Relaxed structures from a DFT study of the ligand transfer F* + Hacac → acac* + HF, which hands acac to the added Al atom (originally bonded to 5 F) on α-AlF3(01-12) with one added AlF3 unit

They can include metastable forms and reference structures, such as a clean host or a free molecule. Learned potentials proposed many of the starting structures, and made any amorphous part.

A slab (Al49C5F147H8O2), relaxed in r2SCAN+rVV10 with the first 56 atoms held:
211
Lattice="13.872 0 0 0.5614 13.8607 0 0 0 27.5" pbc="T T F"
F 6.68 0.451 6
F 13.616 0.451 6.001
F 3.353 3.916 6
F 10.285 3.914 6.001
F 6.958 7.379 6.001
F 13.898 7.383 6
F 3.633 10.847 6
F 10.57 10.849 6
F 1.965 0.369 7.363
F 8.901 0.369 7.363
F 3.991 1.794 7.396
F 10.927 1.794 7.397
F 5.574 3.834 7.363
F 12.509 3.834 7.362
F 0.663 5.26 7.395
F 7.6 5.259 7.396
F 2.246 7.3 7.363
F 9.181 7.299 7.362
F 4.272 8.725 7.396
F 11.207 8.725 7.395
F 5.854 10.765 7.363
F 12.791 10.765 7.363
F 0.944 12.19 7.396
F 7.88 12.19 7.396
Al 0.153 0.141 7.579
Al 7.089 0.141 7.579
Al 3.762 3.606 7.579
Al 10.697 3.606 7.58
Al 0.434 7.072 7.579
Al 7.37 7.071 7.579
Al 4.042 10.536 7.579
Al 10.978 10.537 7.579
Al 3.605 0.18 7.966
Al 10.541 0.18 7.967
Al 0.277 3.646 7.966
Al 7.214 3.645 7.967
Al 3.886 7.111 7.966
Al 10.822 7.111 7.965
Al 0.559 10.576 7.966
Al 7.494 10.576 7.966
F 6.93 1.913 8.076
F 13.866 1.913 8.076
F 2.002 3.298 8.083
F 8.938 3.297 8.086
F 3.603 5.378 8.076
F 10.539 5.378 8.075
F 5.611 6.763 8.085
F 12.546 6.763 8.082
F 7.211 8.843 8.075
F 14.147 8.843 8.077
F 2.283 10.227 8.084
F 9.219 10.228 8.083
F 3.883 12.308 8.076
F 10.819 12.308 8.077
F 5.891 13.693 8.084
F 12.827 13.693 8.084
F 4.107 3.341 9.449
F 11.031 3.35 9.419
F 7.747 6.804 9.423
F 4.422 10.25 9.416
F 11.35 10.276 9.429
F 8.043 13.734 9.424
F 1.08 13.764 9.447
F 0.786 6.86 9.465
F 3.292 0.62 9.602
F 10.247 0.604 9.623
F 6.946 4.064 9.625
F 13.868 4.061 9.596
F 3.566 7.529 9.613
F 10.522 7.543 9.616
F 14.114 10.942 9.625
F 7.178 10.998 9.616
F 5.476 0.59 10.847
F 4.565 12.384 10.832
F 12.403 0.615 10.939
F 7.647 2.01 10.908
F 4.283 5.462 10.877
F 11.199 5.493 10.893
F 5.729 7.52 10.862
F 7.871 8.945 10.893
F 2.408 10.97 10.873
F 9.336 11.001 10.884
F 11.495 12.418 10.892
F 0.686 2.007 10.986
F 2.132 4.043 11.021
F 9.072 4.09 10.975
F 12.667 7.577 10.969
F 0.947 8.932 11.027
Al 7.223 0.275 11.141
Al 10.812 3.744 11.147
Al 7.474 7.201 11.137
Al 4.154 10.652 11.128
Al 11.092 10.681 11.146
Al 0.285 0.258 11.204
Al 3.904 3.722 11.197
Al 3.759 0.255 11.299
Al 0.378 3.756 11.305
Al 0.543 7.201 11.252
Al 4.014 7.187 11.338
Al 10.688 0.288 11.367
Al 7.357 3.738 11.38
Al 10.948 7.227 11.354
Al 0.689 10.669 11.371
Al 7.625 10.675 11.352
F 12.505 3.364 11.48
F 13.966 5.508 11.518
F 3.516 2.002 11.639
F 10.398 2.047 11.631
F 5.633 3.357 11.568
F 7.084 5.503 11.626
F 2.279 6.843 11.614
F 9.189 6.892 11.604
F 3.777 8.957 11.614
F 10.675 8.991 11.62
F 5.872 10.35 11.617
F 12.799 10.353 11.638
F 7.38 12.439 11.621
F 14.3 12.414 11.566
F 2.586 13.768 11.585
F 9.493 13.803 11.623
F 6.894 0.735 12.89
F 3.81 4.184 12.931
F 10.684 4.204 12.929
F 7.146 7.658 12.877
F 3.847 11.121 12.876
F 10.767 11.16 12.884
F 0.035 0.536 12.963
F 0.438 3.687 13.041
F 0.307 7.456 13.049
F 4.791 13.739 12.988
F 11.066 0.007 13.091
F 7.698 3.485 13.124
F 4.429 6.936 13.054
F 11.298 6.964 13.075
F 8 10.402 13.083
F 1.098 10.503 13.093
F 2.207 0.646 14.241
F 4.366 2.034 14.287
F 9.061 0.637 14.426
F 11.233 2.164 14.395
F 2.398 7.559 14.396
F 9.282 7.608 14.377
F 11.461 9.114 14.444
F 5.98 11.021 14.434
F 12.921 11.113 14.442
F 8.139 12.535 14.432
Al 7.324 0.412 14.532
F 2.245 3.312 14.496
F 7.861 5.606 14.487
Al 7.549 7.338 14.525
F 4.53 9.049 14.467
Al 4.239 10.784 14.522
Al 11.182 10.85 14.53
Al 10.92 3.885 14.613
F 5.731 4.07 14.627
F 1.302 12.53 14.587
Al 3.926 0.342 14.715
Al 0.445 0.403 14.725
Al 3.984 3.773 14.676
F 0.89 5.494 14.719
F 13.876 2.111 14.751
Al 0.541 3.777 14.83
Al 10.85 0.414 14.916
Al 0.675 7.312 14.865
Al 4.115 7.272 14.857
Al 11.036 7.355 14.879
Al 0.816 10.811 14.926
Al 7.753 10.781 14.918
Al 7.49 3.849 14.992
F 0.438 9.067 15.015
F 5.675 0.065 15.126
F 12.614 0.051 15.148
F 9.293 3.512 15.11
F 12.629 4.139 15.066
F 3.735 5.494 15.077
F 10.672 5.561 15.1
F 5.92 6.991 15.092
F 12.787 7.016 15.113
F 7.418 8.982 15.147
F 2.638 10.469 15.148
F 9.55 10.499 15.109
F 4.13 12.466 15.121
F 7.186 2.031 15.19
F 11.029 12.482 15.168
F 1.096 0.833 16.411
F 3.516 0.858 16.375
F 3.635 3.269 16.397
F 10.537 0.885 16.486
F 1.055 3.418 16.547
F 3.87 7.616 16.498
F 10.694 7.75 16.474
F 7.452 11.198 16.503
F 7.336 4.24 16.603
O 1.113 7.099 16.637
F 0.523 11.114 16.55
Al 2.31 2.115 16.932
H 3.056 6.369 17.348
H 12.568 8.097 17.377
H 13.793 9.352 17.567
C 0.667 7.394 17.802
O 3.079 5.657 18.03
C 13.448 8.388 17.955
F 2.342 2.108 18.571
C 1.179 6.762 18.95
C 2.226 5.86 18.999
H 13.162 8.507 18.996
H 2.429 3.966 19.891
H 0.653 6.942 19.876
C 2.488 5.017 20.189
H 3.507 5.186 20.54
H 1.778 5.211 20.987

A slab (Al49C5F147H8O2), relaxed in r2SCAN+rVV10 with the first 56 atoms held:
211
Lattice="13.872 0 0 0.5614 13.8607 0 0 0 27.5" pbc="T T F"
F 6.68 0.451 6
F 13.616 0.451 6.001
F 3.353 3.916 6
F 10.285 3.914 6.001
F 6.958 7.379 6.001
F 13.898 7.383 6
F 3.633 10.847 6
F 10.57 10.849 6
F 1.965 0.369 7.363
F 8.901 0.369 7.363
F 3.991 1.794 7.396
F 10.927 1.794 7.397
F 5.574 3.834 7.363
F 12.509 3.834 7.362
F 0.663 5.26 7.395
F 7.6 5.259 7.396
F 2.246 7.3 7.363
F 9.181 7.299 7.362
F 4.272 8.725 7.396
F 11.207 8.725 7.395
F 5.854 10.765 7.363
F 12.791 10.765 7.363
F 0.944 12.19 7.396
F 7.88 12.19 7.396
Al 0.153 0.141 7.579
Al 7.089 0.141 7.579
Al 3.762 3.606 7.579
Al 10.697 3.606 7.58
Al 0.434 7.072 7.579
Al 7.37 7.071 7.579
Al 4.042 10.536 7.579
Al 10.978 10.537 7.579
Al 3.605 0.18 7.966
Al 10.541 0.18 7.967
Al 0.277 3.646 7.966
Al 7.214 3.645 7.967
Al 3.886 7.111 7.966
Al 10.822 7.111 7.965
Al 0.559 10.576 7.966
Al 7.494 10.576 7.966
F 6.93 1.913 8.076
F 13.866 1.913 8.076
F 2.002 3.298 8.083
F 8.938 3.297 8.086
F 3.603 5.378 8.076
F 10.539 5.378 8.075
F 5.611 6.763 8.085
F 12.546 6.763 8.082
F 7.211 8.843 8.075
F 14.147 8.843 8.077
F 2.283 10.227 8.084
F 9.219 10.228 8.083
F 3.883 12.308 8.076
F 10.819 12.308 8.077
F 5.891 13.693 8.084
F 12.827 13.693 8.084
F 4.095 3.346 9.449
F 11.038 3.352 9.426
F 0.811 6.843 9.406
F 7.745 6.798 9.423
F 11.355 10.273 9.423
F 8.047 13.731 9.42
F 4.389 10.276 9.471
F 1.079 13.782 9.458
F 3.285 0.607 9.601
F 10.245 0.608 9.621
F 13.874 4.024 9.607
F 6.95 4.062 9.625
F 3.561 7.521 9.614
F 10.499 7.539 9.611
F 7.181 10.997 9.614
F 14.141 10.961 9.627
F 5.476 0.587 10.829
F 12.401 0.621 10.928
F 7.65 2.006 10.906
F 4.267 5.46 10.878
F 11.199 5.493 10.894
F 5.725 7.507 10.866
F 12.654 7.592 10.891
F 7.884 8.935 10.888
F 9.342 11.001 10.871
F 4.559 12.376 10.901
F 11.5 12.418 10.886
F 9.072 4.087 10.982
F 0.947 8.938 10.96
F 2.412 10.979 10.987
Al 7.22 0.269 11.135
F 0.68 2.029 11.077
F 2.12 4.06 11.061
Al 0.536 7.217 11.128
Al 7.47 7.196 11.136
Al 11.091 10.682 11.137
Al 0.278 0.258 11.215
Al 3.903 3.722 11.2
Al 10.811 3.744 11.154
Al 3.754 0.254 11.295
Al 0.37 3.781 11.34
Al 4.007 7.184 11.345
Al 10.941 7.229 11.343
Al 4.164 10.647 11.253
Al 7.63 10.668 11.344
Al 10.687 0.288 11.362
Al 7.356 3.731 11.382
F 13.937 5.546 11.437
Al 0.688 10.67 11.381
F 12.507 3.377 11.516
F 3.506 2.009 11.619
F 10.403 2.049 11.633
F 5.633 3.35 11.558
F 7.085 5.495 11.627
F 2.245 6.85 11.597
F 9.189 6.885 11.61
F 3.765 8.931 11.632
F 10.674 8.989 11.615
F 5.901 10.319 11.624
F 12.797 10.34 11.616
F 7.388 12.433 11.62
F 14.289 12.409 11.585
F 2.574 13.78 11.589
F 9.495 13.801 11.617
F 6.899 0.728 12.883
F 3.828 4.178 12.932
F 10.683 4.209 12.938
F 14.103 7.498 12.928
F 7.138 7.648 12.875
F 10.781 11.158 12.878
F 13.862 0.521 12.963
F 3.94 11.013 13.025
F 4.797 13.8 12.966
F 11.069 0.01 13.085
F 7.687 3.472 13.129
F 0.392 3.923 13.103
F 4.391 6.912 13.063
F 11.321 6.967 13.064
F 1.014 10.409 13.115
F 8.048 10.4 13.068
F 2.172 0.713 14.217
F 4.331 2.061 14.295
F 9.056 0.642 14.397
F 11.237 2.17 14.398
F 2.333 7.511 14.4
F 9.278 7.593 14.366
F 11.457 9.096 14.412
F 6.042 11.039 14.423
Al 7.317 0.414 14.529
F 2.216 3.411 14.496
F 7.866 5.59 14.474
Al 7.538 7.319 14.521
F 4.525 8.992 14.491
Al 11.179 10.837 14.527
F 12.918 11.055 14.464
F 8.151 12.536 14.498
Al 10.916 3.886 14.623
Al 0.604 7.33 14.605
F 1.26 12.529 14.57
Al 0.43 0.411 14.709
Al 3.895 0.36 14.681
F 13.899 2.145 14.689
Al 3.976 3.786 14.686
F 5.728 4.061 14.658
Al 4.305 10.747 14.839
Al 10.837 0.415 14.907
Al 0.526 3.813 14.89
Al 4.117 7.265 14.886
Al 11.019 7.363 14.882
Al 0.812 10.797 14.942
Al 7.757 10.752 14.88
Al 7.489 3.844 15.001
F 0.87 5.592 15.014
F 4.041 12.546 15.01
F 5.655 0.083 15.079
F 9.295 3.513 15.118
F 12.618 4.144 15.128
F 3.728 5.489 15.064
F 10.682 5.57 15.09
F 5.924 6.957 15.108
F 12.81 7.032 15.101
F 7.419 8.963 15.129
F 2.56 10.438 15.11
F 9.557 10.479 15.098
F 11.037 12.475 15.15
F 12.602 0.087 15.16
F 7.191 2.027 15.206
F 0.474 8.97 15.171
F 1.067 0.826 16.396
F 3.502 0.858 16.361
F 3.591 3.273 16.413
F 10.497 0.876 16.475
F 3.795 7.544 16.506
F 10.715 7.757 16.474
F 7.544 11.094 16.522
F 1.032 3.383 16.579
F 7.357 4.25 16.611
O 4.71 10.774 16.632
F 0.472 11.125 16.553
Al 2.291 2.084 16.945
H 6.487 12.093 17.205
H 3.112 9.025 17.632
H 2.039 10.432 17.715
O 6.336 12.942 17.692
C 4.095 10.902 17.751
C 2.97 9.997 18.095
F 2.355 2.004 18.578
C 5.367 12.911 18.567
C 4.409 11.922 18.67
H 5.008 1.123 18.933
H 2.869 9.904 19.175
C 4.837 0.206 19.498
H 3.754 11.996 19.526
H 3.92 0.301 20.069
H 5.688 0.09 20.175

A slab (Al49C5F147H8O2), relaxed in r2SCAN+rVV10 with the first 56 atoms held:
211
Lattice="13.872 0 0 0.5614 13.8607 0 0 0 27.5" pbc="T T F"
F 6.68 0.451 6
F 13.616 0.451 6.001
F 3.353 3.916 6
F 10.285 3.914 6.001
F 6.958 7.379 6.001
F 13.898 7.383 6
F 3.633 10.847 6
F 10.57 10.849 6
F 1.965 0.369 7.363
F 8.901 0.369 7.363
F 3.991 1.794 7.396
F 10.927 1.794 7.397
F 5.574 3.834 7.363
F 12.509 3.834 7.362
F 0.663 5.26 7.395
F 7.6 5.259 7.396
F 2.246 7.3 7.363
F 9.181 7.299 7.362
F 4.272 8.725 7.396
F 11.207 8.725 7.395
F 5.854 10.765 7.363
F 12.791 10.765 7.363
F 0.944 12.19 7.396
F 7.88 12.19 7.396
Al 0.153 0.141 7.579
Al 7.089 0.141 7.579
Al 3.762 3.606 7.579
Al 10.697 3.606 7.58
Al 0.434 7.072 7.579
Al 7.37 7.071 7.579
Al 4.042 10.536 7.579
Al 10.978 10.537 7.579
Al 3.605 0.18 7.966
Al 10.541 0.18 7.967
Al 0.277 3.646 7.966
Al 7.214 3.645 7.967
Al 3.886 7.111 7.966
Al 10.822 7.111 7.965
Al 0.559 10.576 7.966
Al 7.494 10.576 7.966
F 6.93 1.913 8.076
F 13.866 1.913 8.076
F 2.002 3.298 8.083
F 8.938 3.297 8.086
F 3.603 5.378 8.076
F 10.539 5.378 8.075
F 5.611 6.763 8.085
F 12.546 6.763 8.082
F 7.211 8.843 8.075
F 14.147 8.843 8.077
F 2.283 10.227 8.084
F 9.219 10.228 8.083
F 3.883 12.308 8.076
F 10.819 12.308 8.077
F 5.891 13.693 8.084
F 12.827 13.693 8.084
F 11.042 3.352 9.423
F 0.812 6.845 9.406
F 7.742 6.802 9.42
F 4.415 10.248 9.416
F 11.353 10.269 9.426
F 4.091 3.349 9.457
F 1.087 13.781 9.455
F 8.023 13.759 9.471
F 3.313 0.627 9.604
F 10.257 0.606 9.622
F 6.948 4.043 9.627
F 13.879 4.021 9.609
F 3.555 7.53 9.611
F 10.494 7.541 9.61
F 7.177 10.988 9.617
F 14.114 10.954 9.624
F 4.564 12.385 10.825
F 5.489 0.597 10.923
F 12.415 0.618 10.926
F 4.258 5.468 10.879
F 11.197 5.494 10.889
F 5.715 7.521 10.865
F 12.65 7.591 10.882
F 7.866 8.935 10.888
F 2.4 10.968 10.884
F 9.338 10.989 10.884
F 11.519 12.409 10.88
F 7.65 2.003 10.992
F 9.073 4.09 10.964
F 0.943 8.937 10.966
F 0.685 2.027 11.085
F 2.118 4.06 11.07
Al 0.528 7.216 11.126
Al 7.464 7.198 11.134
Al 4.154 10.656 11.128
Al 11.092 10.681 11.14
Al 0.287 0.257 11.213
Al 7.235 0.263 11.248
Al 3.901 3.724 11.209
Al 10.808 3.742 11.151
Al 3.766 0.258 11.304
Al 0.368 3.779 11.344
Al 4.001 7.191 11.34
Al 10.937 7.228 11.34
Al 10.699 0.282 11.362
Al 7.356 3.737 11.385
F 13.937 5.545 11.435
Al 0.686 10.668 11.376
Al 7.623 10.663 11.353
F 12.506 3.378 11.513
F 3.504 2.009 11.641
F 10.41 2.046 11.631
F 5.629 3.367 11.57
F 7.072 5.507 11.603
F 2.241 6.864 11.597
F 9.183 6.889 11.609
F 3.76 8.958 11.61
F 10.678 8.988 11.617
F 5.865 10.336 11.616
F 12.801 10.338 11.635
F 7.379 12.407 11.636
F 14.306 12.403 11.582
F 2.585 13.77 11.574
F 9.526 13.772 11.623
F 3.817 4.196 12.939
F 10.681 4.218 12.932
F 14.085 7.497 12.925
F 7.129 7.64 12.878
F 3.832 11.127 12.869
F 10.78 11.162 12.881
F 0.023 0.502 12.967
F 6.986 0.623 13.015
F 4.754 13.734 12.986
F 11.115 0.004 13.075
F 7.711 3.57 13.121
F 0.381 3.929 13.108
F 4.384 6.926 13.058
F 11.32 6.965 13.06
F 8.002 10.348 13.078
F 1.064 10.423 13.116
F 2.194 0.65 14.241
F 4.319 2.055 14.306
F 9.125 0.652 14.398
F 11.261 2.183 14.374
F 2.324 7.499 14.353
F 9.272 7.607 14.354
F 4.494 9.04 14.394
F 11.454 9.099 14.391
F 5.969 11 14.426
F 8.166 12.46 14.421
F 2.213 3.418 14.492
Al 7.53 7.341 14.529
Al 4.23 10.777 14.512
Al 11.184 10.839 14.525
F 12.935 11.036 14.48
Al 10.915 3.891 14.617
F 5.71 4.122 14.646
F 7.856 5.622 14.555
Al 0.599 7.324 14.599
F 1.285 12.508 14.591
Al 3.921 0.336 14.705
Al 0.446 0.398 14.718
F 13.919 2.135 14.681
Al 3.973 3.793 14.69
Al 7.403 0.341 14.797
Al 10.86 0.431 14.887
Al 0.524 3.808 14.896
Al 4.09 7.278 14.879
Al 11.012 7.372 14.873
Al 7.745 10.767 14.899
Al 7.477 3.852 14.979
F 0.862 5.593 15.021
Al 0.826 10.787 14.976
F 5.62 0.033 15.088
F 12.624 0.07 15.145
F 7.126 2.094 15.053
F 9.299 3.522 15.12
F 12.619 4.14 15.138
F 3.714 5.51 15.099
F 10.687 5.579 15.088
F 5.895 7.007 15.1
F 12.807 7.049 15.105
F 2.63 10.448 15.146
F 9.564 10.478 15.128
F 4.098 12.45 15.112
F 0.509 8.968 15.158
F 7.417 8.973 15.154
F 11.067 12.477 15.15
F 1.066 0.828 16.406
F 3.49 0.833 16.372
F 3.585 3.27 16.41
F 10.61 0.909 16.477
F 3.76 7.721 16.453
F 10.708 7.787 16.461
F 7.417 11.134 16.501
O 7.641 0.241 16.617
F 1.035 3.375 16.582
F 7.34 4.16 16.616
F 0.52 11.092 16.585
Al 2.303 2.077 16.952
H 6.49 1.569 17.107
H 9.561 11.911 17.097
O 5.87 1.814 17.825
C 8.429 13.573 17.761
C 9.542 12.609 17.926
H 10.473 13.183 17.91
F 2.365 2.014 18.589
C 7.112 0.096 18.882
C 6.143 1.081 18.878
H 9.461 12.063 18.863
H 4.267 1.378 19.796
H 7.864 13.448 19.815
C 5.326 1.426 20.061
H 5.527 2.462 20.342
H 5.536 0.769 20.9

A slab (Al49C5F146H7O2), relaxed in r2SCAN+rVV10 with the first 56 atoms held:
209
Lattice="13.872 0 0 0.5614 13.8607 0 0 0 27.5" pbc="T T F"
F 6.68 0.451 6
F 13.616 0.451 6.001
F 3.353 3.916 6
F 10.285 3.914 6.001
F 6.958 7.379 6.001
F 13.898 7.383 6
F 3.633 10.847 6
F 10.57 10.849 6
F 1.965 0.369 7.363
F 8.901 0.369 7.363
F 3.991 1.794 7.396
F 10.927 1.794 7.397
F 5.574 3.834 7.363
F 12.509 3.834 7.362
F 0.663 5.26 7.395
F 7.6 5.259 7.396
F 2.246 7.3 7.363
F 9.181 7.299 7.362
F 4.272 8.725 7.396
F 11.207 8.725 7.395
F 5.854 10.765 7.363
F 12.791 10.765 7.363
F 0.944 12.19 7.396
F 7.88 12.19 7.396
Al 0.153 0.141 7.579
Al 7.089 0.141 7.579
Al 3.762 3.606 7.579
Al 10.697 3.606 7.58
Al 0.434 7.072 7.579
Al 7.37 7.071 7.579
Al 4.042 10.536 7.579
Al 10.978 10.537 7.579
Al 3.605 0.18 7.966
Al 10.541 0.18 7.967
Al 0.277 3.646 7.966
Al 7.214 3.645 7.967
Al 3.886 7.111 7.966
Al 10.822 7.111 7.965
Al 0.559 10.576 7.966
Al 7.494 10.576 7.966
F 6.93 1.913 8.076
F 13.866 1.913 8.076
F 2.002 3.298 8.083
F 8.938 3.297 8.086
F 3.603 5.378 8.076
F 10.539 5.378 8.075
F 5.611 6.763 8.085
F 12.546 6.763 8.082
F 7.211 8.843 8.075
F 14.147 8.843 8.077
F 2.283 10.227 8.084
F 9.219 10.228 8.083
F 3.883 12.308 8.076
F 10.819 12.308 8.077
F 5.891 13.693 8.084
F 12.827 13.693 8.084
F 11.082 3.354 9.433
F 0.807 6.834 9.417
F 7.752 6.813 9.423
F 4.414 10.255 9.421
F 11.345 10.278 9.43
F 8.033 13.734 9.42
F 1.08 13.769 9.44
F 4.121 3.356 9.456
F 3.278 0.61 9.6
F 10.227 0.612 9.616
F 13.851 4.006 9.62
F 6.931 4.075 9.618
F 3.566 7.523 9.616
F 10.513 7.541 9.615
F 14.112 10.939 9.623
F 7.175 11 9.616
F 5.455 0.592 10.842
F 4.551 12.388 10.833
F 12.387 0.608 10.896
F 7.626 2.017 10.879
F 2.133 4.057 10.947
F 9.092 4.094 10.904
F 4.281 5.471 10.92
F 11.222 5.503 10.898
F 5.732 7.529 10.86
F 12.666 7.583 10.912
F 7.875 8.961 10.895
F 2.395 10.964 10.896
F 9.332 11.011 10.896
F 11.483 12.422 10.89
F 0.945 8.924 10.968
Al 7.201 0.289 11.134
F 0.673 2.012 11.071
Al 0.544 7.2 11.144
Al 7.478 7.213 11.138
Al 4.149 10.661 11.136
Al 11.085 10.686 11.146
Al 0.264 0.243 11.183
Al 3.898 3.727 11.22
Al 10.833 3.758 11.156
Al 3.741 0.257 11.308
Al 4.019 7.198 11.348
Al 10.669 0.298 11.352
Al 7.373 3.749 11.359
Al 0.415 3.769 11.357
Al 10.949 7.234 11.353
Al 0.68 10.651 11.376
Al 7.617 10.689 11.357
F 13.963 5.526 11.483
F 3.495 2.004 11.609
F 10.424 2.064 11.62
F 5.634 3.388 11.598
F 12.543 3.418 11.623
F 7.105 5.514 11.619
F 2.261 6.862 11.604
F 9.197 6.901 11.613
F 3.766 8.968 11.609
F 10.676 8.994 11.618
F 12.792 10.339 11.63
F 5.865 10.358 11.624
F 14.293 12.387 11.557
F 7.368 12.452 11.614
F 2.56 13.764 11.578
F 9.473 13.828 11.614
F 13.807 0.47 12.915
F 6.855 0.752 12.88
F 10.631 4.236 12.923
F 14.12 7.481 12.946
F 7.156 7.7 12.868
F 3.832 11.146 12.883
F 10.784 11.158 12.89
F 3.651 4.148 12.951
F 4.745 13.742 13
F 11.008 0.026 13.075
F 7.852 3.466 13.051
F 0.713 3.879 13.115
F 4.425 6.985 13.061
F 11.32 6.981 13.079
F 1.039 10.39 13.116
F 7.984 10.454 13.095
F 2.119 0.62 14.201
F 4.288 2.056 14.159
F 5.845 4.201 14.193
F 8.997 0.661 14.435
F 11.197 2.181 14.386
F 7.93 5.663 14.372
F 2.354 7.492 14.387
F 9.303 7.657 14.417
F 4.507 9.091 14.431
F 11.442 9.112 14.436
Al 7.244 0.478 14.541
Al 7.565 7.377 14.514
Al 4.224 10.834 14.534
Al 11.163 10.851 14.546
F 12.912 11.037 14.517
F 5.958 11.07 14.467
F 1.215 12.474 14.515
F 8.057 12.594 14.481
Al 0.363 0.354 14.642
F 0.092 2.109 14.575
Al 10.913 3.904 14.598
Al 0.634 7.296 14.623
Al 3.833 0.439 14.723
Al 4.154 3.821 14.697
Al 10.78 0.435 14.899
Al 0.597 3.756 14.929
Al 7.482 3.924 14.877
Al 4.141 7.304 14.892
Al 11.042 7.376 14.908
Al 7.728 10.823 14.937
F 2.349 3.445 14.971
F 12.659 4.127 14.966
F 3.827 5.553 15.046
Al 0.81 10.768 14.977
F 12.537 0.077 15.086
F 7.146 2.122 15.132
F 9.289 3.57 15.13
F 0.881 5.564 15.077
F 10.723 5.581 15.111
F 5.954 7.035 15.109
F 12.834 7.046 15.109
F 7.415 9.024 15.131
F 9.529 10.529 15.113
F 4.094 12.528 15.149
F 11.009 12.493 15.148
F 5.592 0.175 15.172
F 0.529 8.954 15.172
F 2.627 10.493 15.152
F 4.636 3.384 16.24
F 3.269 1.053 16.342
F 0.832 0.616 16.362
F 10.492 0.899 16.477
F 7.257 4.399 16.459
F 3.813 7.735 16.474
F 10.772 7.761 16.508
F 7.444 11.206 16.535
F 0.545 11.094 16.589
F 0.688 3.135 16.66
Al 1.863 1.816 17.234
O 2.758 3.15 18.015
H 5.295 4.053 18.356
O 1.75 0.839 18.715
C 3.597 3.008 18.976
H 4.057 5.072 19.049
C 4.563 4.114 19.171
C 2.629 0.872 19.671
C 3.585 1.871 19.799
H 5.072 4.06 20.13
H 3.186 12.665 20.102
H 4.296 1.808 20.609
C 3.094 13.61 20.641
H 2.099 13.613 21.092
H 3.851 13.668 21.418
